Relaxed structures from a DFT study of H on N's site at the threading mixed (a+c) dislocation in GaN (P63mc)

They can include metastable forms and reference structures, such as a clean host or a free molecule. Learned potentials proposed many of the starting structures, and made any amorphous part.

The defect in the dipole's cell (Ga336HN335, charge +2), relaxed in r2SCAN:
672
Lattice="19.2073 -19.3712 2.4399 18.9034 19.3712 -3.2153 0 0 10.3674" pbc="T T T"
N 21.715 9.224 -1.782
N 16.985 11.971 -1.846
N 20.184 11.984 -1.755
N 23.344 12.007 -1.802
N 15.538 14.803 -1.782
N 18.75 14.762 -1.652
N 21.93 14.77 -1.64
Ga 28.034 7.483 -1.535
Ga 13.707 10.106 -1.502
Ga 15.304 7.263 -1.361
Ga 26.449 10.187 -1.39
N 20.62 17.54 -1.436
N 17.44 17.56 -1.45
Ga 16.912 10.097 -1.254
Ga 15.385 12.911 -1.274
Ga 26.607 4.755 -1.153
Ga 24.905 7.45 -1.219
Ga 23.3 10.174 -1.189
Ga 24.942 12.932 -1.197
Ga 18.55 7.344 -1.135
Ga 21.751 7.402 -1.092
Ga 20.122 10.135 -1.146
Ga 18.595 12.892 -1.116
Ga 21.784 12.916 -1.092
Ga 23.489 4.68 -0.95
Ga 17.185 15.683 -0.988
Ga 20.326 4.619 -0.916
Ga 20.373 15.675 -0.938
Ga 28.605 2.142 -0.821
Ga 35.313 0.954 -0.661
Ga 32.143 1.22 -0.668
Ga 25.411 1.994 -0.707
Ga 19.072 18.447 -0.721
Ga 19.135 1.826 -0.625
Ga 22.284 1.886 -0.638
N 32.592 4.825 -0.431
Ga 24.196 -0.855 -0.329
Ga 27.188 -0.595 -0.344
N 7.072 4.644 -0.271
Ga 34.156 3.768 -0.152
Ga 12.85 0.536 -0.128
N 10.352 4.571 -0.098
Ga 9.878 0.844 0.031
Ga 3.556 0.924 0.045
Ga 6.724 0.917 0.037
N 8.86 7.394 -0.038
Ga 26.309 -3.601 0.071
N 29.52 4.85 0.222
N 12.121 7.308 0.249
N 10.53 10.189 0.151
N 31.544 -4.524 0.311
Ga 16.805 -3.796 0.31
Ga 5.434 3.698 0.265
Ga 8.648 3.663 0.34
Ga 28.089 -6.337 0.425
N 13.729 4.392 0.423
N 27.965 7.503 0.406
Ga 7.205 6.467 0.47
N 13.735 10.145 0.467
Ga 29.85 -3.651 0.599
Ga 11.926 3.566 0.569
Ga 31.189 4.246 0.624
N 15.334 7.264 0.61
N 26.401 10.205 0.554
N 12.212 -4.758 0.713
Ga 10.425 6.402 0.664
N 24.884 7.436 0.727
N 16.923 10.11 0.71
N 15.384 12.944 0.689
Ga 15.408 -6.579 0.821
N 26.581 4.713 0.789
N 18.566 7.327 0.827
N 20.116 10.138 0.81
N 23.276 10.18 0.76
N 18.577 12.914 0.842
N 24.894 12.961 0.752
Ga 31.356 -6.43 0.861
N 30.316 -1.539 0.921
N 17.128 4.496 0.93
Ga 29.591 6.664 0.852
N 21.755 7.384 0.862
Ga 12.089 9.179 0.91
N 21.751 12.937 0.861
N 33.469 -1.711 0.968
N 20.358 4.584 1.043
N 23.514 4.637 1
Ga 13.676 6.272 1.04
Ga 28.014 9.31 1.038
N 17.13 15.715 0.971
N 20.322 15.708 1.018
N 28.707 2.034 1.137
Ga 13.723 12.009 1.135
N 7.554 -7.369 1.219
Ga 13.855 -4.051 1.174
N 25.51 1.897 1.249
Ga 15.293 9.148 1.217
N 19.018 18.488 1.233
Ga 12.284 -6.569 1.318
N 9.229 -4.652 1.253
Ga 33.193 -3.601 1.293
N 35.312 0.997 1.296
N 32.084 1.172 1.282
N 19.172 1.78 1.333
N 22.338 1.843 1.319
Ga 26.492 6.565 1.291
Ga 24.876 9.272 1.325
N 16.013 1.635 1.35
Ga 28.174 3.875 1.368
Ga 16.957 6.388 1.413
Ga 18.52 9.193 1.413
Ga 21.719 9.236 1.45
Ga 16.953 11.965 1.374
Ga 23.343 12.007 1.432
Ga 15.464 14.774 1.434
Ga 10.696 -9.218 1.477
N 6.162 -4.593 1.485
Ga 20.189 6.454 1.547
Ga 23.364 6.499 1.507
Ga 20.167 11.979 1.472
N 11.201 -1.976 1.556
N 24.262 -0.909 1.622
N 27.422 -0.824 1.554
Ga 15.591 3.507 1.582
Ga 18.712 14.742 1.57
Ga 21.906 14.755 1.59
N 8.054 -1.838 1.676
N 14.767 -1.366 1.698
N 17.913 -1.057 1.719
N 21.095 -0.96 1.661
Ga 35.112 -0.888 1.721
Ga 31.944 -0.764 1.738
Ga 18.804 3.652 1.742
Ga 25.121 3.764 1.666
Ga 9.168 -6.488 1.763
Ga 10.834 -3.813 1.838
N 4.889 -1.821 1.753
N 12.833 0.572 1.802
Ga 21.987 3.71 1.761
N 34.094 3.793 1.78
Ga 17.406 17.526 1.771
Ga 20.59 17.516 1.79
N 19.895 -3.746 2.021
N 23.066 -3.701 1.958
N 26.306 -3.66 2.03
N 3.578 0.949 2
N 6.747 0.948 1.992
N 9.893 0.89 1.983
Ga 23.969 0.971 2.035
Ga 27.184 1.093 1.975
N 23.058 -14.721 2.123
Ga 7.769 -3.696 2.123
Ga 17.669 0.83 2.101
Ga 20.804 0.916 2.074
Ga 30.468 1.931 2.091
Ga 33.789 1.923 2.074
N 19.884 -14.723 2.178
N 21.639 -6.48 2.197
N 24.84 -6.444 2.203
N 16.785 -3.879 2.248
Ga 4.635 -3.681 2.247
Ga 14.655 0.577 2.247
N 5.458 3.726 2.223
N 21.626 -11.975 2.269
N 24.825 -11.963 2.265
N 23.277 -9.214 2.275
Ga 28.996 -1.806 2.344
N 8.678 3.704 2.302
N 16.763 -14.668 2.36
N 18.469 -11.971 2.416
N 20.098 -9.243 2.356
N 26.493 -9.198 2.352
N 18.487 -6.533 2.367
N 28.072 -6.434 2.384
Ga 19.56 -1.881 2.437
Ga 22.72 -1.831 2.385
Ga 25.878 -1.777 2.367
Ga 12.878 -1.396 2.401
Ga 9.703 -0.997 2.38
Ga 6.516 -0.923 2.446
N 31.04 3.797 2.432
N 7.228 6.493 2.43
Ga 19.591 -18.454 2.51
N 29.616 -3.744 2.482
Ga 16.395 -2.034 2.527
Ga 3.34 -0.918 2.483
N 11.958 3.598 2.527
N 16.946 -9.248 2.603
N 10.459 6.43 2.63
Ga 21.465 -15.683 2.716
N 15.346 -11.918 2.72
Ga 21.509 -4.616 2.696
Ga 24.694 -4.57 2.693
Ga 11.561 1.698 2.717
Ga 2.028 1.848 2.724
Ga 8.378 1.821 2.727
Ga 5.202 1.855 2.709
Ga 18.325 -15.683 2.816
N 15.351 -6.555 2.759
N 31.367 -6.362 2.813
Ga 32.689 4.672 2.838
N 29.542 6.565 2.788
Ga 20.059 -12.919 2.931
Ga 23.218 -12.905 2.856
Ga 21.701 -10.149 2.941
Ga 24.875 -10.126 2.931
Ga 23.249 -7.362 2.861
Ga 26.445 -7.342 2.944
Ga 18.401 -4.679 2.854
Ga 27.938 -4.576 2.91
N 12.116 9.19 2.882
N 13.794 -9.229 2.99
Ga 20.098 -7.406 2.951
N 13.737 -3.775 2.993
Ga 7.092 4.616 2.951
N 13.732 6.291 3.018
N 27.971 9.267 2.978
Ga 18.556 -10.162 3.106
Ga 28.084 -10.126 3.075
Ga 10.354 4.527 3.115
N 13.726 12.048 3.106
Ga 16.936 -12.889 3.153
N 12.206 -11.877 3.173
Ga 16.979 -7.432 3.224
Ga 29.689 -7.311 3.221
N 33.104 -3.577 3.238
N 26.444 6.511 3.233
Ga 8.847 7.376 3.18
N 15.315 9.158 3.187
N 12.221 -6.517 3.258
Ga 15.327 -4.715 3.32
N 28.088 3.769 3.31
N 24.852 9.25 3.271
N 16.963 11.986 3.34
Ga 15.424 -10.124 3.425
N 10.639 -9.191 3.418
Ga 31.346 -4.476 3.446
N 16.981 6.374 3.377
N 18.53 9.192 3.373
N 21.712 9.224 3.402
Ga 10.492 10.18 3.364
N 20.175 11.988 3.429
N 23.34 12.007 3.381
N 15.468 14.83 3.403
N 15.535 3.517 3.523
Ga 29.663 4.801 3.494
N 20.18 6.43 3.503
N 23.334 6.466 3.456
Ga 12.078 7.283 3.459
N 18.728 14.767 3.53
N 21.922 14.771 3.544
Ga 13.85 -12.754 3.561
N 25.057 3.711 3.607
Ga 13.847 -7.43 3.654
N 9.107 -6.45 3.706
N 35.061 -0.838 3.674
N 31.983 -0.631 3.685
N 18.765 3.621 3.7
N 21.94 3.666 3.713
Ga 13.755 4.407 3.654
Ga 28.031 7.483 3.652
Ga 13.687 10.136 3.669
N 20.615 17.54 3.747
N 17.428 17.566 3.731
Ga 12.27 -10.08 3.844
N 10.739 -3.732 3.773
Ga 15.298 7.274 3.819
Ga 26.448 10.186 3.794
N 27.056 1.032 3.908
N 30.275 1.403 3.913
Ga 16.902 10.107 3.926
Ga 15.355 12.932 3.901
Ga 12.357 -4.715 3.959
N 17.619 0.788 4.05
N 20.747 0.865 4.026
N 23.893 0.915 3.987
N 33.805 2.055 4.022
Ga 26.601 4.751 4.032
Ga 18.546 7.348 4.048
Ga 24.903 7.449 3.965
Ga 20.118 10.138 4.037
Ga 23.298 10.175 3.994
Ga 24.94 12.932 3.987
Ga 10.713 -7.396 4.109
N 7.7 -3.649 4.069
Ga 17.078 4.549 4.142
Ga 21.75 7.402 4.091
Ga 18.584 12.897 4.066
Ga 21.779 12.916 4.091
N 4.577 -3.642 4.198
Ga 33.407 -1.761 4.161
N 14.616 0.547 4.179
Ga 23.489 4.674 4.231
Ga 17.156 15.692 4.184
Ga 20.363 15.676 4.244
N 22.657 -1.884 4.337
N 25.8 -1.827 4.315
N 28.883 -1.69 4.256
N 12.825 -1.326 4.336
N 9.643 -0.945 4.34
Ga 20.323 4.62 4.267
N 19.504 -1.938 4.392
N 3.282 -0.877 4.437
N 6.455 -0.876 4.402
Ga 28.564 2.127 4.371
N 19.604 -18.424 4.467
Ga 7.576 -7.364 4.46
Ga 9.256 -4.677 4.497
N 16.391 -2.114 4.478
Ga 35.318 0.953 4.523
Ga 32.196 1.208 4.522
Ga 22.281 1.883 4.543
Ga 25.419 1.96 4.465
Ga 19.069 18.45 4.461
N 21.455 -4.659 4.648
Ga 30.256 -0.476 4.577
Ga 15.984 1.71 4.573
Ga 19.132 1.827 4.557
N 21.478 -15.659 4.67
Ga 6.153 -4.608 4.721
N 24.656 -4.603 4.651
N 11.498 1.783 4.676
N 1.977 1.889 4.677
N 5.156 1.897 4.665
N 8.338 1.871 4.684
N 18.318 -15.657 4.766
N 23.228 -12.886 4.811
N 23.234 -7.376 4.817
N 18.323 -4.74 4.8
Ga 11.147 -2.065 4.789
Ga 27.278 -0.729 4.774
N 32.548 4.768 4.765
N 20.047 -12.905 4.881
N 21.688 -10.146 4.892
N 24.886 -10.114 4.891
N 20.055 -7.429 4.899
N 26.46 -7.334 4.913
N 27.902 -4.553 4.856
Ga 8.021 -1.873 4.903
Ga 14.734 -1.285 4.935
Ga 17.88 -0.995 4.941
Ga 21.046 -0.919 4.887
Ga 24.188 -0.865 4.854
N 7.073 4.648 4.913
N 28.11 -10.11 5.041
Ga 4.859 -1.844 4.981
Ga 34.15 3.759 5.037
N 16.891 -12.888 5.096
N 18.516 -10.17 5.052
Ga 12.848 0.537 5.056
N 10.351 4.575 5.086
N 8.862 7.406 5.148
Ga 18.065 -17.521 5.221
N 16.908 -7.471 5.167
N 29.713 -7.289 5.197
Ga 23.012 -3.67 5.183
Ga 26.206 -3.615 5.247
Ga 9.877 0.845 5.215
Ga 3.555 0.924 5.229
Ga 6.723 0.918 5.221
N 15.209 -4.808 5.257
Ga 19.867 -3.709 5.254
N 10.534 10.221 5.337
Ga 19.936 -14.76 5.412
Ga 23.095 -14.749 5.352
N 15.357 -10.165 5.367
Ga 21.629 -6.459 5.43
Ga 24.808 -6.422 5.429
N 31.299 -4.405 5.412
Ga 5.434 3.7 5.449
N 29.548 4.828 5.424
N 12.119 7.315 5.433
N 13.752 -12.864 5.501
Ga 21.654 -11.99 5.501
Ga 24.835 -11.974 5.492
Ga 23.278 -9.21 5.504
Ga 16.799 -3.797 5.495
Ga 29.475 -3.594 5.495
Ga 8.647 3.665 5.523
Ga 16.827 -14.74 5.593
Ga 20.119 -9.241 5.593
Ga 26.476 -9.19 5.579
N 13.772 -7.472 5.593
Ga 18.502 -6.509 5.609
Ga 28.022 -6.382 5.629
N 13.725 4.395 5.604
N 27.975 7.495 5.59
N 13.737 10.143 5.641
Ga 18.514 -11.998 5.654
Ga 7.207 6.473 5.654
N 26.404 10.202 5.738
N 12.207 -10.126 5.783
Ga 16.987 -9.267 5.847
Ga 11.924 3.568 5.752
Ga 10.424 6.407 5.847
N 15.332 7.264 5.792
N 12.21 -4.759 5.897
Ga 31.176 4.098 5.868
N 24.883 7.44 5.91
N 16.924 10.11 5.892
N 23.276 10.181 5.944
N 15.396 12.949 5.872
N 24.896 12.96 5.935
Ga 15.398 -11.976 5.968
N 10.648 -7.422 6.048
Ga 15.405 -6.581 6.005
Ga 31.293 -6.318 5.979
N 26.578 4.724 5.972
Ga 29.604 6.646 6.037
N 18.565 7.327 6.01
N 21.752 7.387 6.044
N 20.116 10.139 5.993
N 18.583 12.916 6.025
N 21.753 12.938 6.044
N 33.429 -1.678 6.13
N 17.125 4.497 6.112
Ga 12.087 9.186 6.093
N 17.166 15.725 6.146
Ga 13.85 -9.258 6.235
N 20.353 4.586 6.226
N 23.502 4.648 6.18
Ga 13.675 6.273 6.224
Ga 28.018 9.304 6.221
N 20.334 15.71 6.199
N 28.625 2.062 6.305
Ga 13.758 11.977 6.315
Ga 12.276 -11.914 6.415
N 7.552 -7.369 6.403
N 9.227 -4.653 6.437
Ga 13.853 -4.051 6.359
Ga 33.09 -3.563 6.428
N 25.457 1.928 6.422
Ga 15.298 9.141 6.399
N 19.027 18.492 6.415
Ga 12.283 -6.57 6.502
N 30.272 -0.42 6.495
N 35.331 1.017 6.486
N 32.231 1.344 6.454
N 16.009 1.635 6.534
N 19.164 1.781 6.516
N 22.319 1.849 6.5
Ga 26.493 6.571 6.474
Ga 24.877 9.273 6.509
Ga 28.174 3.889 6.558
Ga 16.957 6.387 6.596
Ga 18.521 9.192 6.596
Ga 21.718 9.237 6.633
Ga 16.965 11.959 6.557
Ga 23.345 12.007 6.616
Ga 15.544 14.772 6.62
Ga 10.696 -9.22 6.662
N 6.159 -4.594 6.668
N 11.199 -1.976 6.739
N 27.261 -0.727 6.726
Ga 20.187 6.455 6.73
Ga 23.36 6.506 6.69
Ga 20.171 11.979 6.655
N 21.077 -0.958 6.844
N 24.218 -0.895 6.811
Ga 15.591 3.507 6.767
Ga 25.108 3.783 6.842
Ga 18.734 14.742 6.754
Ga 21.914 14.755 6.774
Ga 9.167 -6.489 6.947
N 4.886 -1.821 6.936
N 8.052 -1.838 6.86
N 14.763 -1.368 6.882
N 17.904 -1.058 6.903
Ga 35.113 -0.872 6.897
Ga 18.8 3.652 6.925
Ga 21.98 3.714 6.944
Ga 10.833 -3.814 7.021
Ga 32.085 -0.583 6.974
N 12.832 0.571 6.986
N 34.128 3.854 6.973
Ga 17.424 17.532 6.959
Ga 20.597 17.518 6.974
N 23.042 -3.699 7.142
Ga 27.101 1.146 7.132
Ga 30.359 1.549 7.144
N 18.017 -17.469 7.174
N 19.885 -3.748 7.206
N 26.233 -3.622 7.208
Ga 28.927 -1.486 7.214
N 3.58 0.949 7.184
N 6.748 0.948 7.176
N 9.892 0.889 7.166
Ga 23.942 0.981 7.215
N 23.058 -14.718 7.307
Ga 7.767 -3.697 7.307
Ga 17.664 0.829 7.285
Ga 20.793 0.918 7.257
Ga 33.84 2.002 7.285
N 19.881 -14.723 7.362
N 21.637 -6.482 7.382
N 24.838 -6.432 7.388
N 16.781 -3.882 7.432
Ga 4.631 -3.681 7.43
N 29.364 -3.289 7.391
Ga 14.653 0.576 7.43
N 5.461 3.727 7.407
N 16.752 -14.675 7.537
N 21.626 -11.975 7.453
N 24.829 -11.952 7.451
N 20.096 -9.246 7.54
N 23.279 -9.211 7.459
N 26.505 -9.162 7.544
Ga 25.837 -1.753 7.54
N 8.678 3.704 7.486
N 18.464 -11.975 7.599
N 18.484 -6.538 7.552
N 28.096 -6.317 7.6
Ga 19.55 -1.883 7.621
Ga 22.698 -1.83 7.564
Ga 12.876 -1.396 7.584
Ga 9.702 -0.997 7.564
Ga 6.514 -0.923 7.629
N 7.231 6.497 7.613
Ga 19.592 -18.455 7.693
Ga 16.39 -2.036 7.712
Ga 3.338 -0.918 7.666
N 11.957 3.597 7.711
N 31.047 3.748 7.686
N 16.94 -9.257 7.788
N 10.46 6.43 7.814
Ga 21.464 -15.682 7.899
N 15.329 -11.939 7.908
N 15.349 -6.558 7.943
Ga 21.5 -4.617 7.88
Ga 24.679 -4.558 7.88
Ga 11.56 1.698 7.901
Ga 2.033 1.85 7.907
Ga 8.378 1.821 7.911
Ga 5.203 1.856 7.893
Ga 18.321 -15.683 7.998
Ga 23.221 -12.9 8.04
Ga 23.253 -7.358 8.045
N 31.389 -6.323 7.972
Ga 18.396 -4.682 8.039
Ga 32.67 4.69 8.007
N 29.543 6.568 7.972
Ga 20.058 -12.919 8.114
Ga 21.702 -10.147 8.124
Ga 24.884 -10.109 8.116
Ga 20.097 -7.408 8.134
Ga 26.467 -7.289 8.13
Ga 27.967 -4.395 8.059
Ga 7.093 4.617 8.134
N 12.125 9.185 8.065
N 13.792 -9.233 8.174
N 13.736 -3.778 8.179
N 13.735 6.286 8.202
N 27.971 9.268 8.161
Ga 16.931 -12.895 8.335
Ga 18.554 -10.165 8.289
Ga 28.089 -10.108 8.258
Ga 10.354 4.526 8.298
N 13.776 11.999 8.283
N 12.204 -11.883 8.353
Ga 16.975 -7.438 8.408
Ga 29.697 -7.271 8.401
N 12.221 -6.519 8.441
N 33.195 -3.55 8.405
N 26.445 6.514 8.417
Ga 8.848 7.377 8.363
N 15.329 9.141 8.369
Ga 15.325 -4.719 8.504
N 28.088 3.77 8.5
N 24.853 9.251 8.455
Ga 10.499 10.174 8.547
Ga 15.416 -10.139 8.609
N 10.641 -9.194 8.602
Ga 29.679 4.786 8.645
N 16.986 6.367 8.561
N 23.334 6.469 8.639
Ga 12.08 7.278 8.642
N 18.538 9.186 8.556
Ga 13.827 -12.796 8.742
N 15.538 3.514 8.708
N 20.183 6.428 8.686
Ga 13.846 -7.435 8.837
Ga 31.686 -4.62 8.789
N 25.056 3.727 8.789
Ga 13.757 4.404 8.839
N 9.108 -6.452 8.89
N 35.079 -0.832 8.852
N 32.05 -0.624 8.897
N 18.768 3.619 8.884
N 21.943 3.668 8.898
Ga 12.271 -10.088 9.028
N 10.74 -3.733 8.956
Ga 12.356 -4.717 9.143
H 28.734 -1.144 9.081
N 27.056 1.09 9.102
N 30.249 1.305 9.085
N 17.623 0.787 9.234
N 20.753 0.865 9.211
N 23.904 0.925 9.175
N 33.782 2.062 9.245
Ga 10.714 -7.399 9.293
N 7.702 -3.649 9.252
Ga 17.082 4.546 9.328
N 4.581 -3.642 9.381
Ga 33.455 -1.76 9.384
N 14.618 0.546 9.363
N 22.68 -1.882 9.522
N 25.865 -1.806 9.506
N 12.827 -1.327 9.521
N 9.645 -0.946 9.523
N 19.612 -18.422 9.65
Ga 7.578 -7.366 9.644
N 19.515 -1.937 9.577
N 3.287 -0.876 9.62
N 6.457 -0.877 9.585
Ga 30.27 -0.593 9.645
Ga 9.257 -4.678 9.68
N 16.396 -2.113 9.662
N 21.48 -4.651 9.835
N 24.723 -4.576 9.846
Ga 15.986 1.708 9.757
N 5.156 1.895 9.848
N 21.483 -15.656 9.853
N 18.327 -15.647 9.949
Ga 6.156 -4.609 9.905
N 11.499 1.782 9.859
N 1.977 1.889 9.861
N 8.339 1.869 9.867
N 23.234 -12.88 9.995
N 23.254 -7.362 10.001
N 18.334 -4.736 9.984
Ga 11.148 -2.066 9.973
N 20.054 -12.899 10.064
N 21.697 -10.139 10.076
N 24.901 -10.097 10.074
N 20.065 -7.422 10.082
N 26.505 -7.285 10.094
N 28.135 -4.383 10.062
Ga 8.023 -1.874 10.086
Ga 14.737 -1.284 10.12
Ga 17.886 -0.995 10.125
Ga 21.057 -0.918 10.072
N 18.524 -10.16 10.235
N 28.118 -10.104 10.223
Ga 4.862 -1.844 10.165
N 16.905 -12.866 10.278
Ga 18.079 -17.512 10.404
N 16.913 -7.466 10.35
N 29.758 -7.287 10.372
N 15.214 -4.807 10.441
Ga 19.88 -3.707 10.437
Ga 23.045 -3.667 10.369
Ga 23.099 -14.745 10.535
N 15.362 -10.156 10.55
Ga 19.944 -14.755 10.595
Ga 21.641 -6.454 10.613
Ga 24.833 -6.406 10.613
N 13.757 -12.843 10.68
Ga 21.661 -11.984 10.685
Ga 24.841 -11.965 10.674
Ga 23.288 -9.2 10.688
Ga 16.85 -14.71 10.783
Ga 18.525 -11.986 10.838
Ga 20.127 -9.234 10.776
Ga 26.494 -9.169 10.759
N 13.774 -7.469 10.777
Ga 18.508 -6.506 10.792
N 12.208 -10.122 10.968
Ga 16.992 -9.261 11.028
Ga 15.402 -11.966 11.145
N 10.649 -7.42 11.232
Ga 13.851 -9.256 11.417
Ga 12.277 -11.911 11.597
N 18.013 -17.466 12.36
